Relaxed structures: Fe3Sn2 with Zn on 6 of 12 Fe sites

The cell and atoms relaxed within their starting symmetry. The learned potential PET-MAD chose the sites of any additives.

The crystal (Fe6Sn8Zn6), relaxed in r2SCAN:
{"group": "P-1", "cell": {"a": 5.363, "b": 7.893, "c": 9.161, "alpha": 103.92, "beta": 92.02, "gamma": 107.44}, "sites": [["Fe", "2i", 0.0883, 0.6615, 0.68], ["Fe", "2i", 0.1643, 0.3542, 0.5784], ["Fe", "2i", 0.3542, 0.6909, 0.9324], ["Sn", "2i", 0.0197, 0.0052, 0.3418], ["Sn", "2i", 0.0866, 0.2097, 0.0448], ["Sn", "2i", 0.338, 0.6828, 0.435], ["Sn", "2i", 0.4933, 0.9975, 0.8221], ["Zn", "2i", 0.0556, 0.5885, 0.1466], ["Zn", "2i", 0.4151, 0.3499, 0.3113], ["Zn", "2i", 0.4227, 0.3682, 0.8402]]}
